Relaxed structures from a DFT study of Ti on C's site in C (Fd-3m)

They can include metastable forms and reference structures, such as a clean host or a free molecule. Learned potentials proposed many of the starting structures, and made any amorphous part.

A periodic cell (C255Ti, charge +1, net moment 1 μB), relaxed in r2SCAN:
256
Lattice="-7.1201 7.1201 7.1201 7.1201 -7.1201 7.1201 7.1201 7.1201 -7.1201" pbc="T T T"
C 7.121 5.341 -5.341
C 5.34 7.121 -5.338
C 6.23 4.45 -4.451
C 4.452 6.232 -4.449
C 3.566 3.563 -3.561
C 5.342 5.341 -3.562
C 3.567 7.129 -3.56
C 2.68 2.677 -2.669
C 9.774 2.668 -2.669
C 8.008 4.45 -2.673
C 4.454 4.452 -2.672
C 2.685 6.247 -2.669
C 6.231 6.23 -2.673
C 4.453 8.014 -2.671
C 2.67 9.792 -2.67
C 3.563 1.781 -1.78
C 7.114 1.778 -1.779
C 10.621 1.766 -1.75
C 1.804 3.579 -1.775
C 5.341 3.555 -1.786
C 8.894 3.559 -1.78
C 3.568 5.347 -1.782
C 7.121 5.336 -1.787
C 1.786 7.13 -1.779
C 5.342 7.12 -1.784
C 3.561 8.903 -1.78
C 1.779 10.681 -1.779
C 2.672 0.893 -0.89
C 6.225 0.889 -0.889
C 0.928 2.695 -0.853
C 4.452 2.669 -0.891
C 8.002 2.668 -0.888
C 6.23 4.439 -0.902
C 2.684 4.46 -0.885
C 0.898 6.246 -0.883
C 4.454 6.229 -0.896
C 2.671 8.015 -0.891
C 9.742 0.878 -0.848
C 3.56 -0.001 0
C 7.111 -0.001 0.004
C 10.663 -0.007 0.02
C 1.795 1.784 0.014
C 5.338 1.779 0
C 8.878 1.779 0.018
C 0.007 3.577 0.02
C 3.565 3.559 0.002
C 7.117 3.556 -0.004
C 1.784 5.346 0.003
C 5.342 5.321 -0.022
C 0.001 7.129 0.004
C 3.56 7.12 -0.006
C 1.778 8.902 -0.002
C 0 10.68 0
C 6.229 6.193 0.85
C 2.669 -0.89 0.889
C 6.226 -0.887 0.891
C 9.781 -0.895 0.902
C 13.347 -0.89 0.891
C 0.89 0.893 0.891
C 4.449 0.89 0.89
C 7.997 0.889 0.901
C 11.564 0.888 0.898
C -0.889 2.676 0.898
C 2.678 2.671 0.898
C 6.228 2.668 0.89
C 9.787 2.668 0.893
C 4.452 4.444 0.886
C 8.013 4.443 0.884
C 0.895 4.459 0.902
C -0.889 6.243 0.901
C 2.67 6.232 0.89
C 0.887 8.014 0.891
C 4.45 8.005 0.878
C -0.89 9.791 0.89
C 2.666 9.785 0.888
C 0.89 11.571 0.889
C 5.346 7.08 1.722
C 3.561 -1.78 1.781
C 7.122 -1.772 1.779
C 10.682 -1.781 1.784
C 1.779 -0.001 1.779
C 5.339 0.001 1.781
C 8.896 0.004 1.785
C -0.001 1.78 1.782
C 3.563 1.779 1.783
C 7.114 1.78 1.785
C 10.678 1.782 1.783
C -1.782 3.562 1.783
C 1.781 3.558 1.784
C 5.339 3.556 1.778
C 8.901 3.558 1.779
C -0.004 5.344 1.785
C 3.556 5.333 1.776
C 7.122 5.326 1.767
C -1.78 7.126 1.785
C 1.772 7.118 1.779
C -0.002 8.902 1.781
C 3.562 8.896 1.783
C -1.779 10.677 1.783
C 1.78 10.679 1.781
C 2.664 -2.664 2.674
C 6.238 -2.653 2.67
C 9.798 -2.665 2.671
C 0.888 -0.888 2.669
C 4.45 -0.887 2.669
C 8.014 -0.88 2.673
C -0.891 0.89 2.671
C 2.67 0.89 2.669
C 6.228 0.892 2.672
C 9.79 0.894 2.673
C -2.67 2.67 2.672
C 0.888 2.668 2.671
C 4.451 2.668 2.671
C 8.01 2.67 2.67
C -0.894 4.45 2.673
C 2.664 4.442 2.671
C 6.23 4.443 2.665
C -2.67 6.23 2.67
C 0.88 6.226 2.673
C 4.444 6.214 2.665
C -0.892 8.012 2.672
C 2.653 8.002 2.67
C -2.668 9.789 2.671
C 0.886 9.79 2.669
C 3.558 -3.558 3.56
C 7.179 -3.488 3.56
C 1.777 -1.777 3.558
C 5.344 -1.771 3.56
C 8.927 -1.751 3.56
C 0 0 3.558
C 3.561 0.001 3.558
C 7.122 0.007 3.562
C -1.78 1.78 3.56
C 1.779 1.778 3.558
C 5.341 1.78 3.56
C 8.9 1.783 3.561
C -3.559 3.559 3.56
C -0.009 3.553 3.561
C 3.557 3.554 3.559
C 7.12 3.559 3.559
C -1.783 5.34 3.561
C 1.751 5.313 3.56
C 5.331 5.328 3.553
C -3.559 7.121 3.559
C -0.007 7.118 3.562
C 3.487 7.06 3.56
C -1.78 8.899 3.56
C 1.77 8.896 3.56
C -0.001 10.679 3.558
C 2.67 -0.888 4.447
C 0.89 0.889 4.447
C 4.452 0.892 4.447
C -0.894 2.667 4.449
C 2.668 2.666 4.448
C 6.23 2.67 4.45
C 8.009 4.45 4.447
C 6.212 6.216 4.438
C -2.67 8.01 4.45
C -0.892 9.788 4.447
C 4.452 -2.654 4.451
C 8.064 -2.613 4.455
C 6.234 -0.879 4.453
C 8.012 0.895 4.451
C -2.672 4.45 4.45
C 0.873 4.435 4.451
C 4.443 4.44 4.451
C -0.896 6.228 4.451
C 2.613 6.176 4.455
C 0.879 8.006 4.453
C 6.444 -4.167 4.622
C 4.167 7.796 4.622
C 3.561 -1.774 5.34
C 7.134 -1.752 5.349
C 1.784 -0.001 5.333
C 5.342 0.006 5.341
C 0 1.778 5.336
C 3.565 1.779 5.334
C 7.12 1.783 5.34
C -1.783 3.559 5.34
C 1.773 3.552 5.338
C 5.339 3.557 5.34
C -3.562 5.341 5.341
C -0.01 5.334 5.341
C 3.54 5.316 5.345
C 7.117 5.341 5.338
C -1.783 7.12 5.34
C 1.752 7.106 5.349
C 7.168 -5.292 5.375
C 5.354 -3.501 5.37
C 5.292 7.072 5.375
C 6.215 -6.215 6.242
C 4.452 -4.453 6.236
C 2.67 -2.67 6.226
C 0.894 -0.894 6.219
C 4.452 -0.882 6.232
C -0.888 0.888 6.223
C 2.681 0.89 6.218
C 6.231 0.895 6.231
C -2.671 2.67 6.229
C 0.891 2.666 6.224
C 4.451 2.668 6.229
C 8.009 2.672 6.229
C -0.895 4.449 6.229
C 2.66 4.436 6.235
C 6.227 4.448 6.231
C -4.451 4.451 6.23
C -2.672 6.231 6.229
C 0.874 6.222 6.237
C 6.242 -2.622 6.272
C 4.425 6.192 6.267
C 5.334 -5.334 7.128
C 3.558 -3.558 7.119
C 1.782 -1.782 7.115
C 5.341 -1.758 7.138
C 0.008 -0.008 7.101
C 3.564 0.003 7.116
C -1.779 1.779 7.114
C 1.799 1.778 7.098
C 5.341 1.782 7.12
C -3.559 3.559 7.122
C 0 3.56 7.115
C 3.561 3.555 7.122
C -5.341 5.341 7.119
C -1.782 5.342 7.118
C 1.774 5.336 7.123
C 5.336 5.325 7.134
C 4.452 -2.667 8.013
C 2.677 -0.893 8.004
C 0.927 0.891 7.97
C 4.452 0.892 8.01
C -0.885 2.67 7.999
C 2.676 2.668 8.006
C 0.888 4.45 8.01
C 4.449 4.442 8.018
C -2.665 4.454 8.008
C 0.04 1.774 8.842
C 3.562 -1.781 8.899
C 1.794 -0.002 8.887
C 3.564 1.781 8.898
C -1.776 3.558 8.903
C 1.787 3.564 8.896
C -0.762 0.762 9.565
C 2.675 -2.675 9.789
C 0.913 -0.913 9.776
C 2.677 0.889 9.785
C -2.701 2.701 9.765
C 0.906 2.676 9.785
C 0.024 -0.024 10.641
C 1.789 -1.789 10.676
C 1.792 1.789 10.673
Ti -1.549 1.549 11.002
C 2.67 -0.89 11.567
C 0.904 0.908 11.558
C 1.779 0.003 12.458
C 0.886 -0.886 13.345
C -0.002 0.002 14.237

A periodic cell (C255Ti), relaxed in r2SCAN:
256
Lattice="-7.1201 7.1201 7.1201 7.1201 -7.1201 7.1201 7.1201 7.1201 -7.1201" pbc="T T T"
C 6.228 6.225 -6.224
C 7.116 5.341 -5.339
C 5.34 7.118 -5.335
C 6.228 4.449 -4.448
C 4.452 6.23 -4.447
C 3.564 3.561 -3.557
C 7.118 3.559 -3.56
C 5.341 5.34 -3.558
C 3.567 7.127 -3.559
C 2.678 2.674 -2.666
C 6.229 2.67 -2.67
C 8.009 4.45 -2.673
C 4.453 4.451 -2.668
C 2.684 6.244 -2.67
C 6.23 6.23 -2.669
C 4.452 8.013 -2.671
C 3.564 1.782 -1.779
C 7.118 1.779 -1.78
C 1.804 3.571 -1.769
C 5.342 3.56 -1.779
C 8.902 3.556 -1.783
C 3.568 5.345 -1.778
C 7.12 5.34 -1.779
C 1.784 7.126 -1.783
C 5.341 7.121 -1.78
C 3.558 8.902 -1.785
C 2.677 0.893 -0.886
C 6.228 0.892 -0.891
C 9.759 0.872 -0.859
C 4.453 2.671 -0.888
C 8.009 2.667 -0.89
C 6.23 4.449 -0.89
C 2.682 4.456 -0.884
C 0.896 6.24 -0.886
C 4.452 6.231 -0.891
C 2.666 8.013 -0.898
C 0.938 2.669 -0.844
C 0.001 -0.002 0.004
C 3.562 0.006 -0.005
C 7.116 0.001 0.002
C 10.675 -0.017 0.019
C 1.806 1.783 0.025
C 5.341 1.782 0
C 8.886 1.774 0.013
C 0.016 3.564 0.019
C 3.568 3.561 0.006
C 7.12 3.561 0
C 1.785 5.343 0.004
C 5.341 5.339 0
C -0.002 7.123 0.002
C 3.558 7.121 -0.005
C 1.755 8.903 -0.026
C 2.624 9.789 0.841
C 2.666 -0.88 0.883
C 6.228 -0.884 0.885
C 9.786 -0.898 0.9
C 0.894 0.891 0.896
C 4.452 0.893 0.89
C 8.002 0.89 0.897
C 11.568 0.884 0.898
C -0.885 2.67 0.898
C 2.684 2.669 0.904
C 6.23 2.671 0.891
C 9.789 2.667 0.891
C 4.452 4.449 0.892
C 0.896 4.453 0.9
C 8.009 4.451 0.89
C -0.891 6.237 0.897
C 2.671 6.231 0.891
C 6.222 6.229 0.889
C 0.883 8.011 0.885
C 4.441 8.012 0.877
C 0.879 11.573 0.883
C 3.51 8.914 1.712
C 3.555 -1.761 1.763
C 7.121 -1.776 1.778
C 10.682 -1.785 1.787
C 1.778 0.003 1.781
C 5.34 0.004 1.778
C 8.898 0.001 1.784
C 0.001 1.779 1.785
C 3.567 1.781 1.787
C 7.116 1.781 1.783
C 10.68 1.779 1.782
C -1.78 3.559 1.782
C 1.784 3.557 1.787
C 5.341 3.56 1.782
C 8.899 3.561 1.779
C -0.002 5.341 1.784
C 3.558 5.334 1.781
C 7.117 5.343 1.783
C -1.782 7.123 1.783
C 1.775 7.118 1.778
C 5.335 7.126 1.787
C -0.005 8.899 1.778
C -1.782 10.672 1.787
C 1.76 10.684 1.763
C 6.232 -2.66 2.667
C 9.797 -2.667 2.674
C 2.639 -2.64 2.652
C 0.882 -0.883 2.67
C 4.448 -0.883 2.664
C 8.014 -0.884 2.672
C -0.892 0.891 2.673
C 2.67 0.891 2.672
C 6.228 0.892 2.671
C 9.79 0.892 2.671
C -2.671 2.67 2.67
C 0.889 2.667 2.673
C 4.452 2.668 2.674
C 8.009 2.671 2.669
C -0.893 4.449 2.671
C 2.666 4.442 2.674
C 6.228 4.449 2.671
C 0.883 6.225 2.672
C 4.441 6.217 2.673
C -0.893 8.011 2.671
C 2.659 8.007 2.667
C -2.669 9.787 2.674
C 0.882 9.791 2.664
C 7.188 -3.511 3.574
C 1.766 -1.767 3.555
C 5.347 -1.771 3.552
C 8.926 -1.756 3.563
C -0.004 0.003 3.561
C 3.56 0.001 3.56
C 7.121 0.004 3.559
C -1.782 1.78 3.56
C 1.779 1.778 3.562
C 5.339 1.78 3.561
C 8.899 1.782 3.558
C -0.008 3.552 3.562
C 3.558 3.555 3.563
C 7.118 3.56 3.559
C -1.783 5.34 3.558
C 1.755 5.313 3.563
C 5.336 5.333 3.563
C -0.005 7.118 3.559
C 3.51 7.051 3.574
C -1.781 8.9 3.561
C 1.77 8.892 3.552
C 4.465 -2.66 4.434
C 8.059 -2.625 4.45
C 2.669 -0.89 4.447
C 8.009 0.893 4.448
C -0.894 2.667 4.449
C 6.226 2.668 4.447
C 9.788 2.671 4.446
C 0.875 4.435 4.45
C 8.008 4.449 4.447
C -2.673 4.451 4.446
C -0.894 6.23 4.448
C 2.624 6.18 4.45
C -2.669 8.013 4.447
C 2.659 9.774 4.434
C 6.235 -0.883 4.451
C 0.889 0.889 4.451
C 4.449 0.89 4.451
C 2.668 2.666 4.452
C 4.445 4.441 4.454
C 6.227 6.217 4.458
C 0.882 8.004 4.451
C 6.491 -4.293 4.607
C 4.292 7.748 4.607
C 3.563 -1.783 5.337
C 7.136 -1.761 5.344
C 1.779 -0.001 5.341
C 5.34 0.001 5.34
C -0.002 1.778 5.34
C 3.558 1.777 5.341
C 7.112 1.781 5.333
C -1.784 3.561 5.335
C 1.774 3.551 5.342
C 5.336 3.555 5.341
C 8.894 3.561 5.332
C -3.562 5.345 5.332
C -0.008 5.335 5.338
C 7.118 5.334 5.341
C -5.335 7.121 5.341
C -1.782 7.127 5.333
C 1.76 7.103 5.345
C 7.188 -5.326 5.389
C 5.394 -3.522 5.378
C 3.548 5.315 5.351
C 5.325 7.051 5.389
C 3.521 8.845 5.378
C 6.232 -6.233 6.24
C 4.465 -4.467 6.241
C 2.674 -2.675 6.225
C 0.889 -0.89 6.231
C 4.452 -0.89 6.23
C -0.892 0.891 6.229
C 2.669 0.889 6.23
C 6.227 0.891 6.229
C -2.675 2.674 6.221
C 0.888 2.667 6.229
C 4.448 2.666 6.232
C 7.995 2.669 6.215
C 2.663 4.436 6.236
C 6.226 4.442 6.234
C -4.457 4.456 6.217
C -0.894 4.453 6.222
C -2.67 6.244 6.215
C 0.879 6.223 6.234
C 6.247 -2.64 6.261
C 4.45 6.18 6.276
C 5.347 -5.348 7.129
C 3.563 -3.564 7.117
C 1.78 -1.781 7.119
C 5.344 -1.767 7.133
C -0.003 0.002 7.123
C 3.558 -0.001 7.12
C -1.784 1.783 7.114
C 1.78 1.778 7.12
C 5.337 1.778 7.12
C -3.572 3.571 7.096
C -0.002 3.56 7.115
C 3.558 3.551 7.126
C 7.113 3.557 7.115
C -5.344 5.343 7.115
C 1.776 5.334 7.124
C 5.336 5.313 7.145
C -1.784 5.364 7.094
C 4.452 -2.67 8.011
C 2.668 -0.89 8.01
C 0.89 0.897 8.009
C 4.448 0.889 8.011
C -0.893 2.678 7.998
C 2.67 2.667 8.012
C 6.226 2.667 8.01
C 0.888 4.448 8.011
C 4.45 4.435 8.024
C -2.67 4.495 7.961
C -1.795 3.609 8.832
C 3.558 -1.78 8.899
C 1.776 0.002 8.903
C -0.007 1.784 8.907
C 3.559 1.778 8.902
C 1.785 3.561 8.901
C -2.828 2.827 9.529
C 2.669 -2.671 9.789
C 0.89 -0.891 9.798
C 4.448 -0.89 9.789
C -0.87 0.869 9.77
C 2.67 0.89 9.791
C 0.902 2.678 9.793
C -3.599 3.598 10.626
C 3.558 -3.56 10.678
C 1.78 -1.781 10.679
C -0.007 0.006 10.685
C 3.559 0.001 10.679
C 1.785 1.783 10.683
Ti -2.066 2.065 10.965
C 2.67 -0.889 11.567
C 0.902 0.892 11.578
C 0.888 -0.89 13.348

A periodic cell (C255Ti, charge -1, net moment 1 μB), relaxed in r2SCAN:
256
Lattice="-7.1201 7.1201 7.1201 7.1201 -7.1201 7.1201 7.1201 7.1201 -7.1201" pbc="T T T"
C 6.226 6.227 -6.226
C 7.114 5.344 -5.34
C 5.338 7.12 -5.338
C 6.228 4.45 -4.449
C 4.45 6.231 -4.448
C 3.561 3.56 -3.559
C 7.118 3.56 -3.561
C 5.339 5.34 -3.56
C 3.566 7.126 -3.558
C 2.673 2.673 -2.668
C 4.451 4.45 -2.671
C 8.006 4.453 -2.673
C 2.682 6.243 -2.67
C 6.228 6.231 -2.671
C 4.452 8.013 -2.671
C 2.671 9.789 -2.671
C 3.56 1.781 -1.781
C 10.65 1.756 -1.751
C 1.793 3.569 -1.774
C 5.341 3.554 -1.786
C 8.9 3.559 -1.783
C 3.564 5.344 -1.78
C 7.119 5.336 -1.785
C 1.785 7.126 -1.779
C 5.341 7.12 -1.781
C 3.561 8.901 -1.781
C 2.671 0.893 -0.89
C 6.228 0.891 -0.891
C 9.759 0.891 -0.859
C 13.343 0.891 -0.887
C 0.92 2.669 -0.859
C 4.45 2.669 -0.891
C 8.008 2.667 -0.89
C 6.229 4.438 -0.902
C 2.677 4.454 -0.886
C 0.894 6.24 -0.885
C 4.453 6.227 -0.893
C 2.669 8.013 -0.892
C 3.558 0.006 -0.005
C 7.115 0.001 0.002
C 10.673 -0.009 0.014
C 14.236 0.001 0
C 1.795 1.784 0.016
C 5.339 1.78 -0.001
C 8.884 1.776 0.016
C 0.006 3.569 0.014
C 3.563 3.559 0.002
C 7.12 3.554 -0.005
C 1.783 5.344 0.004
C 5.344 5.318 -0.02
C 0 7.126 0.005
C 3.563 7.121 0.001
C 7.126 7.111 -0.014
C 1.764 8.904 -0.015
C 2.664 -0.88 0.885
C 6.227 -0.883 0.887
C 9.786 -0.894 0.898
C 0.889 0.893 0.892
C 4.45 0.893 0.889
C 8.001 0.891 0.899
C 11.568 0.888 0.894
C -0.889 2.673 0.894
C 2.678 2.669 0.899
C 6.229 2.668 0.889
C 9.79 2.667 0.892
C 4.452 4.444 0.887
C 8.014 4.44 0.885
C 0.893 4.454 0.898
C -0.891 6.243 0.902
C 2.673 6.232 0.894
C 6.228 6.189 0.854
C 0.887 8.013 0.89
C 4.456 8.011 0.887
C -0.892 9.789 0.892
C 2.639 9.789 0.86
C 0.882 11.574 0.887
C 5.366 7.072 1.741
C 3.551 -1.76 1.772
C 7.118 -1.775 1.782
C 10.68 -1.784 1.785
C 1.774 0.006 1.779
C 5.338 0.004 1.779
C 8.897 0.001 1.784
C -0.002 1.781 1.781
C 3.563 1.781 1.784
C 7.116 1.779 1.784
C 10.681 1.779 1.781
C -1.78 3.56 1.782
C 1.782 3.559 1.784
C 5.341 3.556 1.779
C 8.905 3.554 1.779
C -0.001 5.344 1.785
C 3.561 5.335 1.782
C 7.128 5.32 1.772
C -1.779 7.126 1.787
C 1.78 7.121 1.784
C -0.002 8.901 1.781
C 3.53 8.924 1.751
C -1.782 10.674 1.787
C 1.765 10.689 1.774
C 6.402 7.823 2.497
C 6.228 -2.655 2.672
C 9.793 -2.667 2.673
C 2.633 -2.628 2.672
C 0.877 -0.877 2.671
C 4.447 -0.881 2.668
C 8.013 -0.883 2.672
C -0.893 0.892 2.671
C 2.668 0.893 2.67
C 6.228 0.892 2.672
C 9.791 0.891 2.671
C -2.668 2.668 2.671
C 0.888 2.669 2.671
C 4.451 2.668 2.672
C 8.011 2.668 2.67
C -0.892 4.45 2.672
C 2.666 4.444 2.672
C 6.232 4.441 2.668
C -2.669 6.231 2.671
C 0.886 6.227 2.673
C 4.451 6.215 2.672
C 8.046 6.189 2.672
C -0.891 8.013 2.673
C 2.666 8.011 2.677
C -2.67 9.788 2.673
C 0.886 9.793 2.669
C 3.52 -3.512 3.534
C 7.158 7.073 3.534
C 7.158 -3.512 3.587
C 1.759 -1.758 3.556
C 5.339 -1.769 3.56
C 8.92 -1.758 3.565
C -0.007 0.006 3.559
C 3.558 0.004 3.559
C 7.121 0.004 3.561
C -1.781 1.78 3.56
C 1.778 1.78 3.56
C 5.339 1.78 3.56
C 8.901 1.78 3.56
C -3.554 3.554 3.559
C -0.007 3.554 3.562
C 3.558 3.556 3.561
C 7.121 3.556 3.559
C -1.781 5.34 3.56
C 1.759 5.318 3.565
C 5.339 5.33 3.56
C 8.92 5.318 3.556
C -3.559 7.12 3.559
C -0.002 7.12 3.561
C 3.52 7.072 3.587
C -1.781 8.9 3.56
C 1.778 8.9 3.56
C 4.451 -2.655 4.449
C 8.046 -2.628 4.449
C 2.666 -0.883 4.448
C 0.888 0.891 4.449
C 4.451 0.892 4.449
C -0.893 2.668 4.449
C 6.228 2.668 4.449
C -2.67 4.45 4.449
C 0.877 4.438 4.45
C 8.013 4.444 4.448
C -4.447 6.227 4.447
C -0.892 6.231 4.449
C 2.633 6.189 4.449
C 6.228 6.215 4.448
C -2.67 8.013 4.448
C -0.891 9.788 4.448
C 2.666 9.789 4.444
C 6.232 -0.881 4.453
C 8.011 0.893 4.45
C 2.668 2.668 4.45
C 4.447 4.441 4.453
C 0.886 8.008 4.452
C 6.402 -4.263 4.623
C 4.277 7.823 4.623
C 3.561 -1.775 5.339
C 7.128 -1.76 5.349
C 1.782 0.001 5.336
C 5.341 0.004 5.341
C -0.002 1.779 5.339
C 3.563 1.779 5.337
C 7.116 1.781 5.337
C -1.782 3.56 5.339
C 1.774 3.554 5.341
C 5.338 3.556 5.341
C 8.897 3.559 5.336
C -3.56 5.344 5.335
C -0.006 5.336 5.34
C 3.551 5.32 5.349
C 7.118 5.335 5.339
C -1.782 7.126 5.334
C 1.765 7.111 5.346
C -0.002 8.899 5.339
C 7.149 -5.316 5.369
C 5.366 -3.512 5.379
C 5.313 7.073 5.379
C 4.456 -4.451 6.233
C 2.673 -2.672 6.227
C 0.893 -0.894 6.223
C 4.452 -0.883 6.234
C -0.889 0.888 6.227
C 2.678 0.891 6.222
C 6.229 0.893 6.231
C -2.672 2.673 6.227
C 0.889 2.667 6.228
C 4.45 2.668 6.231
C 8.001 2.669 6.222
C 2.664 4.44 6.235
C 6.227 4.444 6.234
C -4.454 4.454 6.223
C -0.894 4.453 6.227
C -2.67 6.243 6.218
C 0.882 6.226 6.234
C 8.006 6.232 6.227
C 6.228 -2.628 6.267
C 4.451 6.189 6.267
C 5.339 -5.34 7.122
C 3.563 -3.561 7.12
C 1.783 -1.784 7.116
C 5.344 -1.758 7.141
C 3.563 0.001 7.118
C -1.781 1.78 7.119
C 1.795 1.776 7.105
C 5.339 1.78 7.122
C -3.567 3.569 7.106
C -0.004 3.559 7.121
C 3.558 3.554 7.125
C 7.115 3.559 7.118
C -5.345 5.344 7.116
C 1.775 5.336 7.124
C 5.335 5.318 7.141
C -1.785 5.362 7.1
C 4.453 -2.667 8.014
C 2.677 -0.894 8.007
C 0.92 0.891 7.98
C 4.45 0.891 8.012
C -0.897 2.669 8.007
C 2.671 2.667 8.01
C 0.886 4.448 8.014
C 4.45 4.438 8.022
C -2.669 4.492 7.974
C 3.564 -1.784 8.901
C 1.793 -0.009 8.894
C 0.029 1.756 8.871
C 3.56 1.779 8.901
C -1.807 3.608 8.861
C 1.779 3.559 8.904
C -2.844 2.857 9.617
C 2.682 -2.682 9.791
C 2.673 0.888 9.789
C 0.892 2.669 9.797
Ti -1.781 1.78 10.68
C 1.781 1.78 10.68
C 0.892 0.891 11.564
C 1.779 0.001 12.457
